Relaxed structures from a DFT study of these cases:
- off-center N on Ru's site in Ru (P63/mmc)
- interstitial N in Ru (P63/mmc)

They can include metastable forms and reference structures, such as a clean host or a free molecule. Learned potentials proposed many of the starting structures, and made any amorphous part.

A periodic cell (1 N and 216 Ru atoms), relaxed in r2SCAN:
217
Lattice="12.1703 -7.0265 0 0 -14.0531 0 0 0 -17.0541" pbc="T T T"
Ru 8.111 -17.17 -15.988
Ru 10.824 -17.176 -15.986
Ru 4.054 -14.839 -15.986
Ru 6.769 -14.831 -15.986
Ru 9.459 -14.828 -15.986
Ru 2.746 -12.468 -15.963
Ru 5.416 -12.493 -15.988
Ru 8.112 -12.5 -15.986
Ru 10.814 -12.497 -15.988
Ru 0 -12.374 -15.954
Ru 6.757 -10.152 -15.986
Ru 1.346 -10.15 -15.986
Ru 4.059 -10.143 -15.988
Ru 9.463 -10.144 -15.986
Ru 10.716 -7.866 -15.954
Ru 0 -7.802 -15.986
Ru 2.711 -7.802 -15.986
Ru 5.401 -7.804 -15.986
Ru 8.117 -7.812 -15.986
Ru 1.357 -5.47 -15.988
Ru 4.058 -5.473 -15.986
Ru 6.755 -5.466 -15.988
Ru 9.424 -5.441 -15.963
Ru 0 -3.171 -15.963
Ru 2.707 -3.118 -15.986
Ru 5.413 -3.125 -15.986
Ru 1.454 -0.84 -15.954
Ru 5.412 -15.614 -13.855
Ru 8.114 -15.613 -13.854
Ru 10.816 -15.612 -13.855
Ru 6.762 -13.273 -13.854
Ru 9.465 -13.273 -13.854
Ru 5.409 -10.93 -13.855
Ru 8.112 -10.933 -13.855
Ru 1.354 -8.585 -13.855
Ru 4.057 -8.587 -13.854
Ru 6.758 -8.588 -13.855
Ru 0 -6.246 -13.855
Ru 2.706 -6.246 -13.854
Ru 5.408 -6.246 -13.854
Ru 4.058 -3.907 -13.855
Ru 6.761 -3.904 -13.855
Ru 9.461 -17.951 -13.846
Ru 1.359 -13.269 -13.837
Ru 4.064 -13.271 -13.846
Ru 0 -10.915 -13.829
Ru 2.709 -10.924 -13.846
Ru 10.815 -10.937 -13.846
Ru 9.453 -8.596 -13.829
Ru 8.106 -6.245 -13.846
Ru 10.812 -6.242 -13.837
Ru 1.355 -3.911 -13.846
Ru 0 -1.569 -13.837
Ru 2.718 -1.569 -13.829
Ru 8.112 -17.174 -11.722
Ru 10.815 -17.172 -11.717
Ru 4.062 -14.833 -11.717
Ru 6.762 -14.834 -11.722
Ru 9.465 -14.833 -11.722
Ru 0 -12.488 -11.723
Ru 2.708 -12.49 -11.72
Ru 5.411 -12.491 -11.722
Ru 8.113 -12.492 -11.722
Ru 10.818 -12.494 -11.722
Ru 9.464 -10.154 -11.717
Ru 1.355 -10.145 -11.717
Ru 4.059 -10.148 -11.722
Ru 6.76 -10.15 -11.724
Ru 0 -7.806 -11.724
Ru 2.705 -7.806 -11.722
Ru 5.408 -7.807 -11.722
Ru 8.108 -7.807 -11.717
Ru 10.815 -7.809 -11.723
Ru 1.353 -5.468 -11.722
Ru 4.057 -5.466 -11.722
Ru 6.759 -5.464 -11.722
Ru 9.463 -5.463 -11.72
Ru 0 -3.127 -11.72
Ru 2.707 -3.128 -11.717
Ru 5.41 -3.123 -11.724
Ru 1.355 -0.782 -11.723
Ru 9.464 -17.957 -9.592
Ru 5.41 -15.615 -9.591
Ru 8.113 -15.614 -9.592
Ru 10.818 -15.613 -9.591
Ru 1.352 -13.273 -9.593
Ru 4.057 -13.271 -9.592
Ru 6.762 -13.272 -9.592
Ru 9.466 -13.273 -9.592
Ru 0 -10.93 -9.591
Ru 2.706 -10.93 -9.592
Ru 5.41 -10.929 -9.592
Ru 8.112 -10.93 -9.591
Ru 10.819 -10.931 -9.592
Ru 1.352 -8.587 -9.591
Ru 4.057 -8.588 -9.592
Ru 6.761 -8.589 -9.591
Ru 9.466 -8.588 -9.591
Ru 0 -6.247 -9.592
Ru 2.705 -6.246 -9.592
Ru 5.409 -6.246 -9.592
Ru 8.113 -6.244 -9.592
Ru 10.819 -6.246 -9.593
Ru 1.351 -3.905 -9.592
Ru 4.058 -3.904 -9.591
Ru 6.76 -3.903 -9.592
Ru 0 -1.561 -9.593
Ru 2.705 -1.561 -9.591
Ru 8.112 -17.176 -7.463
Ru 10.819 -17.175 -7.462
Ru 4.057 -14.835 -7.462
Ru 6.762 -14.834 -7.462
Ru 9.466 -14.834 -7.462
Ru 0 -12.492 -7.461
Ru 2.705 -12.492 -7.463
Ru 5.41 -12.491 -7.463
Ru 8.113 -12.492 -7.462
Ru 10.818 -12.493 -7.463
Ru 6.76 -10.15 -7.462
Ru 1.351 -10.148 -7.462
Ru 4.058 -10.149 -7.463
Ru 9.464 -10.149 -7.462
Ru 0 -7.806 -7.462
Ru 2.705 -7.807 -7.462
Ru 5.409 -7.807 -7.462
Ru 8.113 -7.809 -7.462
Ru 10.819 -7.807 -7.461
Ru 1.352 -5.466 -7.463
Ru 4.057 -5.465 -7.462
Ru 6.761 -5.464 -7.463
Ru 9.466 -5.465 -7.463
Ru 0 -3.123 -7.463
Ru 2.706 -3.123 -7.462
Ru 5.41 -3.124 -7.462
Ru 1.352 -0.78 -7.461
Ru 9.464 -17.952 -5.337
Ru 5.411 -15.615 -5.332
Ru 8.113 -15.614 -5.332
Ru 10.818 -15.612 -5.332
Ru 1.355 -13.271 -5.331
Ru 4.062 -13.273 -5.337
Ru 6.762 -13.272 -5.332
Ru 9.465 -13.273 -5.332
Ru 0 -10.927 -5.334
Ru 2.707 -10.925 -5.337
Ru 5.41 -10.93 -5.33
Ru 8.112 -10.932 -5.332
Ru 10.815 -10.934 -5.337
Ru 1.353 -8.586 -5.332
Ru 4.057 -8.587 -5.332
Ru 6.759 -8.589 -5.332
Ru 9.463 -8.59 -5.334
Ru 0 -6.247 -5.33
Ru 2.705 -6.247 -5.332
Ru 5.408 -6.246 -5.332
Ru 8.108 -6.246 -5.337
Ru 10.815 -6.244 -5.331
Ru 1.355 -3.908 -5.337
Ru 4.059 -3.905 -5.332
Ru 6.76 -3.903 -5.33
Ru 0 -1.565 -5.331
Ru 2.708 -1.563 -5.334
Ru 8.112 -17.173 -3.199
Ru 10.815 -17.169 -3.208
Ru 4.064 -14.835 -3.208
Ru 6.762 -14.833 -3.2
Ru 9.465 -14.833 -3.2
Ru 0 -12.484 -3.217
Ru 2.718 -12.484 -3.225
Ru 5.412 -12.492 -3.199
Ru 8.114 -12.493 -3.2
Ru 10.816 -12.494 -3.199
Ru 9.461 -10.155 -3.208
Ru 1.355 -10.142 -3.208
Ru 4.058 -10.147 -3.199
Ru 6.761 -10.149 -3.199
Ru 0 -7.807 -3.199
Ru 2.706 -7.807 -3.2
Ru 5.408 -7.807 -3.2
Ru 8.106 -7.809 -3.208
Ru 10.812 -7.811 -3.217
Ru 1.354 -5.468 -3.199
Ru 4.057 -5.466 -3.2
Ru 6.758 -5.465 -3.199
Ru 9.453 -5.458 -3.225
Ru 0 -3.138 -3.225
Ru 2.709 -3.129 -3.208
Ru 5.409 -3.123 -3.199
Ru 1.359 -0.784 -3.217
Ru 9.463 -17.962 -1.068
Ru 5.416 -15.613 -1.066
Ru 8.112 -15.606 -1.068
Ru 10.814 -15.609 -1.066
Ru 4.054 -13.267 -1.068
Ru 6.769 -13.275 -1.068
Ru 9.459 -13.278 -1.068
Ru 1.454 -13.213 -1.1
Ru 0 -10.882 -1.091
Ru 2.707 -10.935 -1.068
Ru 5.413 -10.928 -1.068
Ru 8.111 -10.936 -1.066
Ru 10.824 -10.93 -1.068
Ru 1.357 -8.583 -1.066
Ru 4.058 -8.58 -1.068
Ru 6.755 -8.587 -1.066
Ru 9.424 -8.612 -1.091
Ru 0 -6.251 -1.068
Ru 2.711 -6.251 -1.068
Ru 5.401 -6.249 -1.068
Ru 8.117 -6.241 -1.068
Ru 10.716 -6.187 -1.1
Ru 1.346 -3.904 -1.068
Ru 4.059 -3.91 -1.066
Ru 6.757 -3.901 -1.068
Ru 0 -1.679 -1.1
Ru 2.746 -1.585 -1.091
N 0 0 0

A periodic cell (1 N and 216 Ru atoms), relaxed in r2SCAN:
217
Lattice="12.1703 -7.0265 0 0 -14.0531 0 0 0 -17.0541" pbc="T T T"
Ru 0 -12.492 -16.325
Ru 8.114 -17.176 -15.99
Ru 10.814 -17.162 -16.014
Ru 4.055 -14.833 -15.987
Ru 6.763 -14.833 -15.988
Ru 9.467 -14.833 -15.99
Ru 2.719 -12.495 -16.014
Ru 5.41 -12.493 -15.99
Ru 8.114 -12.492 -15.989
Ru 10.817 -12.491 -15.988
Ru 6.761 -10.151 -15.988
Ru 1.357 -10.135 -16.014
Ru 4.056 -10.15 -15.99
Ru 9.464 -10.149 -15.99
Ru 0 -7.809 -15.987
Ru 2.704 -7.806 -15.99
Ru 5.407 -7.807 -15.988
Ru 8.115 -7.806 -15.987
Ru 10.808 -7.818 -16.014
Ru 1.354 -5.464 -15.988
Ru 4.057 -5.465 -15.989
Ru 6.761 -5.466 -15.99
Ru 9.451 -5.468 -16.014
Ru 0 -3.122 -15.99
Ru 2.706 -3.123 -15.99
Ru 5.409 -3.125 -15.988
Ru 1.362 -0.792 -16.014
N 0 -12.492 -14.485
Ru 6.763 -17.956 -13.856
Ru 9.452 -17.949 -13.852
Ru 5.41 -15.615 -13.857
Ru 8.114 -15.616 -13.856
Ru 10.803 -15.606 -13.857
Ru 4.071 -13.263 -13.857
Ru 6.773 -13.272 -13.856
Ru 9.46 -13.262 -13.856
Ru 2.718 -10.922 -13.852
Ru 5.408 -10.929 -13.856
Ru 8.108 -10.94 -13.856
Ru 10.819 -10.929 -13.856
Ru 1.367 -8.58 -13.857
Ru 4.057 -8.59 -13.856
Ru 6.76 -8.589 -13.857
Ru 9.466 -8.605 -13.857
Ru 0 -6.244 -13.857
Ru 2.71 -6.236 -13.856
Ru 5.397 -6.246 -13.856
Ru 8.099 -6.237 -13.857
Ru 1.351 -3.903 -13.856
Ru 4.063 -3.914 -13.856
Ru 0 -1.577 -13.852
Ru 2.704 -1.579 -13.857
Ru 1.486 -13.35 -13.733
Ru 0 -10.775 -13.733
Ru 10.684 -6.323 -13.733
Ru 8.111 -17.175 -11.713
Ru 10.792 -17.158 -11.691
Ru 4.062 -14.837 -11.714
Ru 6.759 -14.833 -11.725
Ru 9.462 -14.826 -11.721
Ru 0 -12.492 -11.663
Ru 2.733 -12.478 -11.691
Ru 5.417 -12.492 -11.721
Ru 8.114 -12.492 -11.721
Ru 10.819 -12.494 -11.725
Ru 9.461 -10.156 -11.721
Ru 1.378 -10.132 -11.691
Ru 4.059 -10.148 -11.713
Ru 6.763 -10.148 -11.725
Ru 0 -7.801 -11.714
Ru 2.708 -7.8 -11.721
Ru 5.411 -7.807 -11.725
Ru 8.108 -7.81 -11.714
Ru 10.815 -7.838 -11.691
Ru 1.352 -5.467 -11.725
Ru 4.057 -5.465 -11.721
Ru 6.753 -5.466 -11.721
Ru 9.437 -5.452 -11.691
Ru 0 -3.126 -11.713
Ru 2.709 -3.13 -11.721
Ru 5.407 -3.121 -11.725
Ru 1.355 -0.812 -11.691
Ru 9.459 -17.953 -9.567
Ru 5.412 -15.616 -9.591
Ru 8.112 -15.613 -9.59
Ru 10.816 -15.606 -9.584
Ru 1.36 -13.277 -9.578
Ru 4.065 -13.275 -9.584
Ru 6.763 -13.273 -9.591
Ru 9.465 -13.27 -9.591
Ru 0 -10.922 -9.578
Ru 2.711 -10.926 -9.567
Ru 5.412 -10.93 -9.59
Ru 8.112 -10.932 -9.591
Ru 10.817 -10.933 -9.59
Ru 1.354 -8.58 -9.584
Ru 4.058 -8.586 -9.59
Ru 6.759 -8.589 -9.591
Ru 9.46 -8.594 -9.584
Ru 10.811 -6.25 -9.578
Ru 0 -6.243 -9.591
Ru 2.705 -6.244 -9.591
Ru 5.407 -6.246 -9.591
Ru 8.105 -6.248 -9.584
Ru 1.353 -3.906 -9.59
Ru 4.058 -3.905 -9.591
Ru 6.759 -3.903 -9.59
Ru 0 -1.569 -9.567
Ru 2.711 -1.568 -9.584
Ru 8.107 -17.172 -7.457
Ru 10.818 -17.171 -7.458
Ru 4.06 -14.836 -7.457
Ru 6.761 -14.833 -7.46
Ru 9.464 -14.831 -7.459
Ru 0 -12.492 -7.454
Ru 2.709 -12.494 -7.458
Ru 5.413 -12.491 -7.459
Ru 8.114 -12.492 -7.46
Ru 10.818 -12.492 -7.46
Ru 9.465 -10.153 -7.459
Ru 1.353 -10.144 -7.458
Ru 4.063 -10.146 -7.457
Ru 6.762 -10.15 -7.46
Ru 0 -7.804 -7.457
Ru 2.707 -7.805 -7.459
Ru 5.409 -7.807 -7.46
Ru 8.11 -7.809 -7.457
Ru 10.814 -7.81 -7.458
Ru 1.353 -5.465 -7.46
Ru 4.057 -5.465 -7.46
Ru 6.758 -5.465 -7.459
Ru 9.461 -5.467 -7.458
Ru 0 -3.131 -7.457
Ru 2.706 -3.126 -7.459
Ru 5.409 -3.123 -7.46
Ru 1.357 -0.784 -7.458
Ru 9.462 -17.955 -5.341
Ru 5.411 -15.616 -5.328
Ru 8.112 -15.612 -5.33
Ru 10.817 -15.609 -5.333
Ru 1.354 -13.273 -5.336
Ru 4.062 -13.274 -5.333
Ru 6.762 -13.273 -5.328
Ru 9.466 -13.271 -5.328
Ru 0 -10.928 -5.336
Ru 2.708 -10.928 -5.341
Ru 5.412 -10.93 -5.33
Ru 8.113 -10.931 -5.328
Ru 10.817 -10.932 -5.33
Ru 1.353 -8.583 -5.333
Ru 4.058 -8.586 -5.33
Ru 6.76 -8.589 -5.328
Ru 9.462 -8.591 -5.333
Ru 0 -6.244 -5.328
Ru 2.705 -6.245 -5.328
Ru 5.408 -6.246 -5.328
Ru 8.109 -6.248 -5.333
Ru 10.816 -6.247 -5.336
Ru 1.353 -3.906 -5.33
Ru 4.058 -3.904 -5.328
Ru 6.759 -3.903 -5.33
Ru 0 -1.566 -5.341
Ru 2.708 -1.565 -5.333
Ru 8.11 -17.174 -3.204
Ru 10.807 -17.167 -3.216
Ru 4.059 -14.835 -3.2
Ru 6.76 -14.833 -3.197
Ru 9.464 -14.83 -3.2
Ru 0 -12.492 -3.215
Ru 2.718 -12.486 -3.216
Ru 5.413 -12.492 -3.2
Ru 8.114 -12.492 -3.2
Ru 10.818 -12.493 -3.197
Ru 9.464 -10.153 -3.2
Ru 1.364 -10.141 -3.216
Ru 4.06 -10.147 -3.204
Ru 6.762 -10.149 -3.197
Ru 0 -7.805 -3.2
Ru 2.707 -7.804 -3.2
Ru 5.41 -7.807 -3.197
Ru 8.112 -7.808 -3.2
Ru 10.816 -7.821 -3.216
Ru 1.352 -5.466 -3.197
Ru 4.057 -5.465 -3.2
Ru 6.757 -5.465 -3.2
Ru 9.453 -5.46 -3.216
Ru 0 -3.127 -3.204
Ru 2.707 -3.127 -3.2
Ru 5.408 -3.122 -3.197
Ru 1.354 -0.795 -3.216
Ru 6.762 -17.955 -1.068
Ru 9.458 -17.952 -1.081
Ru 5.409 -15.615 -1.064
Ru 8.112 -15.616 -1.068
Ru 10.814 -15.609 -1.073
Ru 1.405 -13.303 -1.143
Ru 4.064 -13.271 -1.073
Ru 6.768 -13.272 -1.066
Ru 9.462 -13.267 -1.066
Ru 0 -10.869 -1.143
Ru 2.712 -10.926 -1.081
Ru 5.409 -10.928 -1.068
Ru 8.111 -10.936 -1.066
Ru 10.82 -10.931 -1.068
Ru 1.357 -8.582 -1.073
Ru 4.058 -8.589 -1.068
Ru 6.761 -8.588 -1.064
Ru 9.463 -8.595 -1.073
Ru 10.765 -6.276 -1.143
Ru 0 -6.245 -1.064
Ru 2.708 -6.24 -1.066
Ru 5.403 -6.246 -1.066
Ru 8.106 -6.245 -1.073
Ru 1.35 -3.904 -1.068
Ru 4.06 -3.909 -1.066
Ru 0 -1.571 -1.081
Ru 2.707 -1.568 -1.073

A periodic cell (1 N and 215 Ru atoms), relaxed in r2SCAN:
216
Lattice="12.1703 -7.0265 0 0 -14.0531 0 0 0 -17.0541" pbc="T T T"
Ru 8.115 -17.169 -15.988
Ru 10.768 -17.144 -15.988
Ru 4.058 -14.835 -15.988
Ru 6.757 -14.831 -15.988
Ru 9.445 -14.795 -15.988
Ru 2.724 -12.502 -15.988
Ru 5.383 -12.488 -15.988
Ru 8.114 -12.488 -15.988
Ru 10.818 -12.489 -15.988
N 0 -11.451 -15.988
Ru 1.403 -10.118 -15.988
Ru 4.055 -10.143 -15.988
Ru 6.764 -10.15 -15.988
Ru 9.474 -10.125 -15.988
Ru 0 -7.772 -15.988
Ru 2.725 -7.769 -15.988
Ru 5.414 -7.804 -15.988
Ru 8.113 -7.808 -15.988
Ru 10.822 -7.804 -15.988
Ru 1.353 -5.463 -15.988
Ru 4.057 -5.462 -15.988
Ru 6.788 -5.462 -15.988
Ru 9.446 -5.476 -15.988
Ru 0 -3.124 -15.988
Ru 2.696 -3.099 -15.988
Ru 5.407 -3.123 -15.988
Ru 1.348 -0.777 -15.988
Ru 6.764 -17.954 -13.855
Ru 5.411 -15.617 -13.855
Ru 8.114 -15.61 -13.854
Ru 10.81 -15.598 -13.86
Ru 4.061 -13.279 -13.85
Ru 6.757 -13.267 -13.857
Ru 9.467 -13.269 -13.852
Ru 0 -11.008 -13.913
Ru 5.407 -10.927 -13.855
Ru 8.116 -10.928 -13.857
Ru 10.816 -10.928 -13.855
Ru 1.361 -8.571 -13.86
Ru 4.056 -8.584 -13.854
Ru 6.759 -8.591 -13.855
Ru 9.46 -8.591 -13.855
Ru 8.109 -6.253 -13.85
Ru 0 -6.24 -13.852
Ru 2.703 -6.242 -13.852
Ru 5.413 -6.241 -13.857
Ru 1.354 -3.902 -13.855
Ru 4.054 -3.901 -13.857
Ru 0 -1.554 -13.863
Ru 2.71 -1.565 -13.855
Ru 9.453 -17.972 -13.85
Ru 1.342 -13.289 -13.843
Ru 2.717 -10.946 -13.85
Ru 10.828 -6.263 -13.843
Ru 8.113 -17.177 -11.726
Ru 10.826 -17.181 -11.746
Ru 1.356 -14.832 -11.728
Ru 4.057 -14.836 -11.725
Ru 6.761 -14.833 -11.724
Ru 9.467 -14.833 -11.724
Ru 0 -12.49 -11.748
Ru 2.704 -12.493 -11.724
Ru 5.41 -12.491 -11.723
Ru 8.113 -12.494 -11.724
Ru 10.818 -12.492 -11.721
Ru 1.344 -10.154 -11.746
Ru 4.057 -10.15 -11.726
Ru 6.76 -10.15 -11.723
Ru 9.466 -10.149 -11.723
Ru 0 -7.808 -11.727
Ru 2.703 -7.807 -11.724
Ru 5.409 -7.806 -11.724
Ru 8.113 -7.809 -11.725
Ru 10.814 -7.806 -11.728
Ru 1.352 -5.465 -11.721
Ru 4.057 -5.467 -11.724
Ru 6.76 -5.464 -11.723
Ru 9.466 -5.466 -11.724
Ru 0 -3.122 -11.728
Ru 2.704 -3.123 -11.723
Ru 5.41 -3.123 -11.723
Ru 10.822 -20.299 -9.597
Ru 9.47 -17.957 -9.602
Ru 5.41 -15.615 -9.591
Ru 8.115 -15.616 -9.593
Ru 10.818 -15.619 -9.595
Ru 1.349 -13.272 -9.597
Ru 4.056 -13.272 -9.592
Ru 6.761 -13.274 -9.592
Ru 9.466 -13.273 -9.592
Ru 0 -10.932 -9.6
Ru 2.7 -10.93 -9.602
Ru 5.408 -10.931 -9.593
Ru 8.113 -10.93 -9.592
Ru 10.819 -10.93 -9.593
Ru 1.352 -8.593 -9.595
Ru 4.056 -8.59 -9.593
Ru 6.761 -8.588 -9.591
Ru 9.466 -8.589 -9.592
Ru 0 -6.248 -9.593
Ru 2.704 -6.247 -9.592
Ru 5.409 -6.248 -9.592
Ru 8.114 -6.246 -9.592
Ru 1.351 -3.903 -9.593
Ru 4.058 -3.904 -9.592
Ru 6.762 -3.904 -9.593
Ru 0 -1.559 -9.602
Ru 2.704 -1.562 -9.592
Ru 8.118 -17.179 -7.461
Ru 10.82 -17.179 -7.461
Ru 1.352 -14.832 -7.461
Ru 4.057 -14.834 -7.461
Ru 6.763 -14.835 -7.461
Ru 9.468 -14.836 -7.461
Ru 0 -12.489 -7.461
Ru 2.704 -12.492 -7.461
Ru 5.408 -12.493 -7.461
Ru 8.113 -12.492 -7.461
Ru 10.82 -12.492 -7.461
Ru 1.35 -10.152 -7.461
Ru 4.052 -10.152 -7.461
Ru 6.76 -10.15 -7.461
Ru 9.466 -10.149 -7.461
Ru 0 -7.809 -7.461
Ru 2.702 -7.81 -7.461
Ru 5.408 -7.809 -7.461
Ru 8.113 -7.808 -7.461
Ru 10.818 -7.805 -7.461
Ru 1.351 -5.465 -7.461
Ru 4.057 -5.466 -7.461
Ru 6.762 -5.466 -7.461
Ru 9.467 -5.466 -7.461
Ru 0 -3.119 -7.461
Ru 2.704 -3.122 -7.461
Ru 5.41 -3.124 -7.461
Ru 10.822 -20.299 -5.325
Ru 9.47 -17.957 -5.321
Ru 5.41 -15.615 -5.331
Ru 8.115 -15.616 -5.329
Ru 10.818 -15.619 -5.328
Ru 1.349 -13.272 -5.325
Ru 4.056 -13.272 -5.33
Ru 6.761 -13.274 -5.331
Ru 9.466 -13.273 -5.33
Ru 0 -10.932 -5.322
Ru 2.7 -10.93 -5.321
Ru 5.408 -10.931 -5.329
Ru 8.113 -10.93 -5.331
Ru 10.819 -10.93 -5.33
Ru 1.352 -8.593 -5.328
Ru 4.056 -8.59 -5.329
Ru 6.761 -8.588 -5.331
Ru 9.466 -8.589 -5.33
Ru 0 -6.248 -5.33
Ru 2.704 -6.247 -5.33
Ru 5.409 -6.248 -5.331
Ru 8.114 -6.246 -5.33
Ru 1.351 -3.903 -5.33
Ru 4.058 -3.904 -5.331
Ru 6.762 -3.904 -5.329
Ru 0 -1.559 -5.321
Ru 2.704 -1.562 -5.33
Ru 8.113 -17.177 -3.196
Ru 10.826 -17.181 -3.177
Ru 1.356 -14.832 -3.194
Ru 4.057 -14.836 -3.197
Ru 6.761 -14.833 -3.198
Ru 9.467 -14.833 -3.199
Ru 0 -12.49 -3.174
Ru 2.704 -12.493 -3.198
Ru 5.41 -12.491 -3.2
Ru 8.113 -12.494 -3.198
Ru 10.818 -12.492 -3.201
Ru 1.344 -10.154 -3.177
Ru 4.057 -10.15 -3.196
Ru 6.76 -10.15 -3.199
Ru 9.466 -10.149 -3.199
Ru 0 -7.808 -3.196
Ru 2.703 -7.807 -3.199
Ru 5.409 -7.806 -3.198
Ru 8.113 -7.809 -3.197
Ru 10.814 -7.806 -3.194
Ru 1.352 -5.465 -3.201
Ru 4.057 -5.467 -3.198
Ru 6.76 -5.464 -3.2
Ru 9.466 -5.466 -3.198
Ru 0 -3.122 -3.195
Ru 2.704 -3.123 -3.199
Ru 5.41 -3.123 -3.199
Ru 6.764 -17.954 -1.067
Ru 9.453 -17.972 -1.073
Ru 5.411 -15.617 -1.067
Ru 8.114 -15.61 -1.068
Ru 10.81 -15.598 -1.063
Ru 1.342 -13.289 -1.079
Ru 4.061 -13.279 -1.072
Ru 6.757 -13.267 -1.066
Ru 9.467 -13.269 -1.071
Ru 2.717 -10.946 -1.073
Ru 5.407 -10.927 -1.067
Ru 8.116 -10.928 -1.066
Ru 10.816 -10.928 -1.068
Ru 1.361 -8.571 -1.063
Ru 4.056 -8.584 -1.068
Ru 6.759 -8.591 -1.067
Ru 9.46 -8.591 -1.067
Ru 8.109 -6.253 -1.072
Ru 10.828 -6.263 -1.079
Ru 0 -6.24 -1.07
Ru 2.703 -6.242 -1.071
Ru 5.413 -6.241 -1.066
Ru 1.354 -3.902 -1.068
Ru 4.054 -3.901 -1.066
Ru 0 -1.554 -1.059
Ru 2.71 -1.565 -1.067
Ru 0 -11.008 -1.009
